Relaxed structures from a DFT study of SiH2 adsorbed on Ir(111), with a quarter layer of O in fcc hollows (2×2)

They can include metastable forms and reference structures, such as a clean host or a free molecule. Learned potentials proposed many of the starting structures, and made any amorphous part.

A slab (H2Ir64O4Si), relaxed in r2SCAN+rVV10 with the first 32 atoms held:
71
Lattice="10.8437 0 0 -5.4218 9.3909 0 0 0 25" pbc="T T F"
Ir 0 1.565 5
Ir 2.711 1.565 5
Ir 5.422 1.565 5
Ir 8.133 1.565 5
Ir -1.355 3.913 5
Ir 1.355 3.913 5
Ir 4.066 3.913 5
Ir 6.777 3.913 5
Ir -2.711 6.261 5
Ir 0 6.261 5
Ir 2.711 6.261 5
Ir 5.422 6.261 5
Ir -4.066 8.608 5
Ir -1.355 8.608 5
Ir 1.355 8.608 5
Ir 4.066 8.608 5
Ir 1.355 0.783 7.213
Ir 4.066 0.783 7.213
Ir 6.777 0.783 7.213
Ir 9.488 0.783 7.213
Ir 0 3.13 7.213
Ir 2.711 3.13 7.213
Ir 5.422 3.13 7.213
Ir 8.133 3.13 7.213
Ir -1.355 5.478 7.213
Ir 1.355 5.478 7.213
Ir 4.066 5.478 7.213
Ir 6.777 5.478 7.213
Ir -2.711 7.826 7.213
Ir 0 7.826 7.213
Ir 2.711 7.826 7.213
Ir 5.422 7.826 7.213
Ir 0.006 0.004 9.379
Ir 8.132 0.001 9.381
Ir 1.35 2.328 9.394
Ir 4.068 2.349 9.381
Ir 6.784 2.348 9.401
Ir -1.348 2.355 9.398
Ir -2.695 4.691 9.388
Ir 0.001 4.684 9.416
Ir 2.709 4.692 9.375
Ir 5.423 4.687 9.389
Ir -4.054 7.04 9.38
Ir -1.348 7.029 9.433
Ir 1.339 7.036 9.409
Ir 4.073 7.045 9.401
Ir -2.708 9.387 9.384
Ir 0.004 9.386 9.379
Ir 2.74 6.274 11.544
Ir 0.04 1.551 11.623
Ir 2.672 1.585 11.631
Ir 5.457 1.588 11.628
Ir 8.066 1.582 11.633
Ir 1.397 3.893 11.617
Ir 4.024 3.934 11.558
Ir 6.752 3.858 11.627
Ir -2.714 6.302 11.613
Ir 0.002 6.308 11.606
Ir 5.373 6.293 11.634
Ir -4.068 8.611 11.561
Ir -1.367 8.585 11.619
Ir 1.362 8.588 11.555
Ir 4.077 8.562 11.625
Ir -1.38 3.906 11.71
O 4.076 0.791 12.876
O 9.459 0.772 12.868
O 6.751 5.471 12.868
H -1.744 3.842 13.278
Si 0.133 4.449 13.514
O 0.04 6.06 13.659
H 0.19 3.74 14.813

A slab (H2Ir64O4Si), relaxed in rev-vdW-DF2 with the first 32 atoms held:
71
Lattice="10.9141 0 0 -5.4571 9.4519 0 0 0 25.1625" pbc="T T F"
Ir 0 1.575 5.032
Ir 2.729 1.575 5.032
Ir 5.457 1.575 5.032
Ir 8.186 1.575 5.032
Ir -1.364 3.938 5.032
Ir 1.364 3.938 5.032
Ir 4.092 3.938 5.032
Ir 6.821 3.938 5.032
Ir -2.729 6.302 5.032
Ir 0 6.302 5.032
Ir 2.729 6.302 5.032
Ir 5.457 6.302 5.032
Ir -4.092 8.664 5.032
Ir -1.364 8.664 5.032
Ir 1.364 8.664 5.032
Ir 4.092 8.664 5.032
Ir 1.364 0.788 7.26
Ir 4.092 0.788 7.26
Ir 6.821 0.788 7.26
Ir 9.55 0.788 7.26
Ir 0 3.15 7.26
Ir 2.729 3.15 7.26
Ir 5.457 3.15 7.26
Ir 8.186 3.15 7.26
Ir -1.364 5.514 7.26
Ir 1.364 5.514 7.26
Ir 4.092 5.514 7.26
Ir 6.821 5.514 7.26
Ir -2.729 7.877 7.26
Ir 0 7.877 7.26
Ir 2.729 7.877 7.26
Ir 5.457 7.877 7.26
Ir 9.551 2.357 9.448
Ir -2.724 4.721 9.446
Ir 2.735 4.73 9.446
Ir 1.367 7.101 9.449
Ir -2.718 9.436 9.444
Ir 0.001 9.449 9.441
Ir 2.734 9.448 9.446
Ir 5.456 9.437 9.439
Ir 1.368 2.342 9.466
Ir 4.102 2.359 9.45
Ir 6.827 2.358 9.471
Ir -0.002 4.728 9.452
Ir 5.458 4.72 9.451
Ir -1.347 7.08 9.504
Ir 4.082 7.079 9.499
Ir 6.824 7.082 9.45
Ir -1.331 3.946 11.635
Ir 1.365 3.868 11.602
Ir 4.059 3.95 11.636
Ir -4.092 8.653 11.639
Ir 0.042 1.576 11.703
Ir 2.686 1.583 11.708
Ir 5.498 1.611 11.708
Ir 8.142 1.612 11.713
Ir 6.822 3.885 11.709
Ir -2.682 6.314 11.708
Ir 0.011 6.294 11.68
Ir 2.722 6.306 11.683
Ir 5.409 6.318 11.718
Ir -1.387 8.629 11.697
Ir 4.12 8.632 11.695
Ir 1.365 8.686 11.675
O 4.097 0.803 12.96
O 9.546 0.802 12.962
O 6.821 5.5 12.951
O 1.363 6.188 13.402
Si 1.353 7.833 13.878
H 0.123 8.077 14.692
H 2.578 8.092 14.696

A slab (H2Ir64O4Si), relaxed in vdW-DF2 with the first 32 atoms held:
71
Lattice="11.2731 0 0 -5.6365 9.7628 0 0 0 25.99" pbc="T T F"
Ir 0 1.627 5.198
Ir 2.818 1.627 5.198
Ir 5.637 1.627 5.198
Ir 8.455 1.627 5.198
Ir -1.409 4.068 5.198
Ir 1.409 4.068 5.198
Ir 4.227 4.068 5.198
Ir 7.045 4.068 5.198
Ir -2.818 6.509 5.198
Ir 0 6.509 5.198
Ir 2.818 6.509 5.198
Ir 5.637 6.509 5.198
Ir -4.227 8.949 5.198
Ir -1.409 8.949 5.198
Ir 1.409 8.949 5.198
Ir 4.227 8.949 5.198
Ir 1.409 0.814 7.499
Ir 4.227 0.814 7.499
Ir 7.045 0.814 7.499
Ir 9.864 0.814 7.499
Ir 0 3.254 7.499
Ir 2.818 3.254 7.499
Ir 5.637 3.254 7.499
Ir 8.455 3.254 7.499
Ir -1.409 5.695 7.499
Ir 1.409 5.695 7.499
Ir 4.227 5.695 7.499
Ir 7.045 5.695 7.499
Ir -2.818 8.136 7.499
Ir 0 8.136 7.499
Ir 2.818 8.136 7.499
Ir 5.637 8.136 7.499
Ir 9.861 2.432 9.75
Ir -2.815 4.877 9.746
Ir 2.827 4.885 9.742
Ir 1.409 7.344 9.747
Ir -2.806 9.743 9.747
Ir 5.635 9.742 9.74
Ir 0.002 9.76 9.742
Ir 2.823 9.76 9.749
Ir 1.409 2.414 9.768
Ir 4.237 2.433 9.752
Ir 7.048 2.437 9.778
Ir -0.004 4.884 9.751
Ir 5.638 4.876 9.753
Ir -1.388 7.312 9.81
Ir 4.206 7.311 9.811
Ir 7.047 7.313 9.753
Ir 1.407 3.992 11.973
Ir -1.367 4.076 12.008
Ir 4.183 4.082 12.006
Ir -4.225 8.93 12.007
Ir 0.083 1.654 12.109
Ir 2.721 1.666 12.116
Ir 5.718 1.692 12.123
Ir 8.364 1.695 12.126
Ir 7.045 3.973 12.114
Ir -2.706 6.544 12.119
Ir 0.005 6.513 12.064
Ir 2.808 6.52 12.068
Ir 5.515 6.554 12.13
Ir -1.434 8.863 12.102
Ir 4.256 8.875 12.097
Ir 1.411 8.981 12.085
O 4.226 0.829 13.275
O 9.855 0.833 13.286
O 7.041 5.697 13.251
O 1.408 6.461 13.845
Si 1.402 8.103 14.335
H 0.187 8.362 15.144
H 2.616 8.371 15.144

A slab (H2Ir64O4Si), relaxed in RPBE with the first 32 atoms held:
71
Lattice="10.9911 0 0 -5.4956 9.5186 0 0 0 25.34" pbc="T T F"
Ir 0 1.586 5.068
Ir 2.748 1.586 5.068
Ir 5.496 1.586 5.068
Ir 8.244 1.586 5.068
Ir -1.373 3.966 5.068
Ir 1.373 3.966 5.068
Ir 4.121 3.966 5.068
Ir 6.869 3.966 5.068
Ir -2.748 6.346 5.068
Ir 0 6.346 5.068
Ir 2.748 6.346 5.068
Ir 5.496 6.346 5.068
Ir -4.121 8.725 5.068
Ir -1.373 8.725 5.068
Ir 1.373 8.725 5.068
Ir 4.121 8.725 5.068
Ir 1.373 0.794 7.311
Ir 4.121 0.794 7.311
Ir 6.869 0.794 7.311
Ir 9.617 0.794 7.311
Ir 0 3.173 7.311
Ir 2.748 3.173 7.311
Ir 5.496 3.173 7.311
Ir 8.244 3.173 7.311
Ir -1.373 5.553 7.311
Ir 1.373 5.553 7.311
Ir 4.121 5.553 7.311
Ir 6.869 5.553 7.311
Ir -2.748 7.932 7.311
Ir 0 7.932 7.311
Ir 2.748 7.932 7.311
Ir 5.496 7.932 7.311
Ir 1.377 2.358 9.53
Ir 4.132 2.375 9.513
Ir 6.875 2.374 9.538
Ir 9.617 2.373 9.511
Ir -2.743 4.755 9.508
Ir -0.002 4.761 9.516
Ir 2.755 4.764 9.51
Ir 5.497 4.753 9.514
Ir 6.873 7.131 9.513
Ir 1.377 7.152 9.515
Ir -2.736 9.502 9.507
Ir 0.002 9.515 9.505
Ir 2.751 9.514 9.511
Ir 5.494 9.502 9.502
Ir -1.355 7.13 9.573
Ir 4.11 7.128 9.569
Ir 1.374 3.89 11.677
Ir -1.34 3.975 11.711
Ir 4.085 3.979 11.711
Ir -4.122 8.714 11.713
Ir 0.042 1.587 11.784
Ir 2.704 1.593 11.788
Ir 5.537 1.622 11.789
Ir 8.199 1.623 11.794
Ir 6.871 3.914 11.791
Ir 0.013 6.339 11.762
Ir -2.705 6.357 11.787
Ir 2.74 6.351 11.765
Ir 5.451 6.361 11.798
Ir -1.399 8.693 11.777
Ir 1.374 8.742 11.767
Ir 4.151 8.696 11.775
O 6.87 5.537 13.05
O 4.122 0.814 13.053
O 9.618 0.812 13.055
O 1.373 6.214 13.518
Si 1.364 7.871 13.979
H 0.143 8.122 14.809
H 2.58 8.135 14.814

A slab (H2Ir64O4Si), relaxed in rev-vdW-DF2 with the first 32 atoms held:
71
Lattice="10.9141 0 0 -5.4571 9.4519 0 0 0 25.1625" pbc="T T F"
Ir 0 1.575 5.032
Ir 2.729 1.575 5.032
Ir 5.457 1.575 5.032
Ir 8.186 1.575 5.032
Ir -1.364 3.938 5.032
Ir 1.364 3.938 5.032
Ir 4.092 3.938 5.032
Ir 6.821 3.938 5.032
Ir -2.729 6.302 5.032
Ir 0 6.302 5.032
Ir 2.729 6.302 5.032
Ir 5.457 6.302 5.032
Ir -4.092 8.664 5.032
Ir -1.364 8.664 5.032
Ir 1.364 8.664 5.032
Ir 4.092 8.664 5.032
Ir 1.364 0.788 7.26
Ir 4.092 0.788 7.26
Ir 6.821 0.788 7.26
Ir 9.55 0.788 7.26
Ir 0 3.15 7.26
Ir 2.729 3.15 7.26
Ir 5.457 3.15 7.26
Ir 8.186 3.15 7.26
Ir -1.364 5.514 7.26
Ir 1.364 5.514 7.26
Ir 4.092 5.514 7.26
Ir 6.821 5.514 7.26
Ir -2.729 7.877 7.26
Ir 0 7.877 7.26
Ir 2.729 7.877 7.26
Ir 5.457 7.877 7.26
Ir 0.005 0.004 9.44
Ir 8.185 0.001 9.443
Ir 4.094 2.364 9.443
Ir -2.713 4.722 9.45
Ir 2.726 4.723 9.436
Ir 5.459 4.718 9.45
Ir -4.082 7.085 9.441
Ir -2.725 9.448 9.445
Ir 0.003 9.448 9.441
Ir 1.359 2.343 9.46
Ir -1.357 2.371 9.459
Ir 6.827 2.364 9.467
Ir 0 4.715 9.477
Ir -1.358 7.075 9.498
Ir 1.347 7.08 9.47
Ir 4.101 7.092 9.464
Ir 4.052 3.96 11.632
Ir 2.756 6.313 11.619
Ir 1.372 8.645 11.628
Ir -4.095 8.666 11.635
Ir 0.037 1.559 11.696
Ir 2.694 1.592 11.704
Ir 5.49 1.597 11.7
Ir 8.123 1.588 11.705
Ir 1.41 3.918 11.69
Ir 6.795 3.887 11.699
Ir -2.734 6.342 11.686
Ir 5.412 6.331 11.706
Ir 0.003 6.351 11.683
Ir -1.376 8.645 11.692
Ir 4.103 8.62 11.698
Ir -1.39 3.93 11.78
O 4.104 0.796 12.966
O 9.521 0.776 12.959
O 6.796 5.506 12.959
H -1.781 3.859 13.355
Si 0.136 4.459 13.601
O 0.048 6.084 13.746
H 0.184 3.747 14.909

A slab (H2Ir64O4Si), relaxed in vdW-DF2 with the first 32 atoms held:
71
Lattice="11.2731 0 0 -5.6365 9.7628 0 0 0 25.99" pbc="T T F"
Ir 0 1.627 5.198
Ir 2.818 1.627 5.198
Ir 5.637 1.627 5.198
Ir 8.455 1.627 5.198
Ir -1.409 4.068 5.198
Ir 1.409 4.068 5.198
Ir 4.227 4.068 5.198
Ir 7.045 4.068 5.198
Ir -2.818 6.509 5.198
Ir 0 6.509 5.198
Ir 2.818 6.509 5.198
Ir 5.637 6.509 5.198
Ir -4.227 8.949 5.198
Ir -1.409 8.949 5.198
Ir 1.409 8.949 5.198
Ir 4.227 8.949 5.198
Ir 1.409 0.814 7.499
Ir 4.227 0.814 7.499
Ir 7.045 0.814 7.499
Ir 9.864 0.814 7.499
Ir 0 3.254 7.499
Ir 2.818 3.254 7.499
Ir 5.637 3.254 7.499
Ir 8.455 3.254 7.499
Ir -1.409 5.695 7.499
Ir 1.409 5.695 7.499
Ir 4.227 5.695 7.499
Ir 7.045 5.695 7.499
Ir -2.818 8.136 7.499
Ir 0 8.136 7.499
Ir 2.818 8.136 7.499
Ir 5.637 8.136 7.499
Ir 0.006 0.005 9.743
Ir 8.454 0.005 9.745
Ir 4.227 2.44 9.743
Ir 2.811 4.873 9.735
Ir -4.212 7.316 9.745
Ir -2.816 9.759 9.748
Ir 0.003 9.76 9.739
Ir 1.4 2.419 9.761
Ir 7.049 2.444 9.773
Ir -1.402 2.451 9.766
Ir -2.8 4.876 9.755
Ir -0.005 4.865 9.779
Ir 5.639 4.875 9.754
Ir -1.404 7.306 9.802
Ir 1.384 7.311 9.771
Ir 4.236 7.329 9.769
Ir 4.168 4.093 12.003
Ir 2.842 6.52 11.991
Ir 1.418 8.929 11.999
Ir -4.235 8.952 12.007
Ir 0.077 1.63 12.092
Ir 2.723 1.683 12.118
Ir 5.695 1.671 12.109
Ir 8.333 1.67 12.116
Ir 7.013 3.965 12.11
Ir 1.444 4.051 12.099
Ir -2.777 6.584 12.088
Ir -0.004 6.579 12.064
Ir 5.527 6.565 12.118
Ir 4.229 8.848 12.106
Ir -1.429 8.881 12.1
Ir -1.434 4.058 12.21
O 4.225 0.825 13.288
O 9.821 0.802 13.272
O 7.016 5.69 13.265
H -1.814 3.995 13.792
Si 0.159 4.625 14.04
O 0.061 6.249 14.184
H 0.206 3.912 15.335

A slab (H2Ir64O4Si), relaxed in RPBE with the first 32 atoms held:
71
Lattice="10.9911 0 0 -5.4956 9.5186 0 0 0 25.34" pbc="T T F"
Ir 0 1.586 5.068
Ir 2.748 1.586 5.068
Ir 5.496 1.586 5.068
Ir 8.244 1.586 5.068
Ir -1.373 3.966 5.068
Ir 1.373 3.966 5.068
Ir 4.121 3.966 5.068
Ir 6.869 3.966 5.068
Ir -2.748 6.346 5.068
Ir 0 6.346 5.068
Ir 2.748 6.346 5.068
Ir 5.496 6.346 5.068
Ir -4.121 8.725 5.068
Ir -1.373 8.725 5.068
Ir 1.373 8.725 5.068
Ir 4.121 8.725 5.068
Ir 1.373 0.794 7.311
Ir 4.121 0.794 7.311
Ir 6.869 0.794 7.311
Ir 9.617 0.794 7.311
Ir 0 3.173 7.311
Ir 2.748 3.173 7.311
Ir 5.496 3.173 7.311
Ir 8.244 3.173 7.311
Ir -1.373 5.553 7.311
Ir 1.373 5.553 7.311
Ir 4.121 5.553 7.311
Ir 6.869 5.553 7.311
Ir -2.748 7.932 7.311
Ir 0 7.932 7.311
Ir 2.748 7.932 7.311
Ir 5.496 7.932 7.311
Ir 0.005 0.005 9.503
Ir 8.242 0.001 9.506
Ir -1.367 2.389 9.524
Ir 1.368 2.359 9.526
Ir 4.123 2.381 9.505
Ir 6.876 2.381 9.534
Ir 0 4.749 9.542
Ir -2.731 4.755 9.514
Ir 2.745 4.756 9.499
Ir 5.497 4.751 9.513
Ir -4.109 7.135 9.504
Ir 1.355 7.129 9.536
Ir 4.13 7.142 9.529
Ir -2.744 9.515 9.509
Ir 0.003 9.515 9.503
Ir -1.367 7.123 9.568
Ir 4.076 3.989 11.708
Ir 2.778 6.359 11.697
Ir -4.124 8.728 11.71
Ir 1.381 8.706 11.703
Ir 0.036 1.568 11.777
Ir 2.713 1.603 11.785
Ir 5.528 1.609 11.782
Ir 8.18 1.6 11.788
Ir 1.418 3.945 11.776
Ir 6.843 3.915 11.782
Ir -2.76 6.387 11.764
Ir 0.003 6.399 11.773
Ir 5.448 6.376 11.787
Ir -1.387 8.71 11.771
Ir 4.132 8.68 11.779
Ir -1.398 3.959 11.87
O 4.133 0.804 13.06
O 9.587 0.776 13.052
O 6.838 5.546 13.053
H -1.766 3.893 13.449
Si 0.134 4.508 13.691
O 0.053 6.139 13.861
H 0.189 3.791 15.001
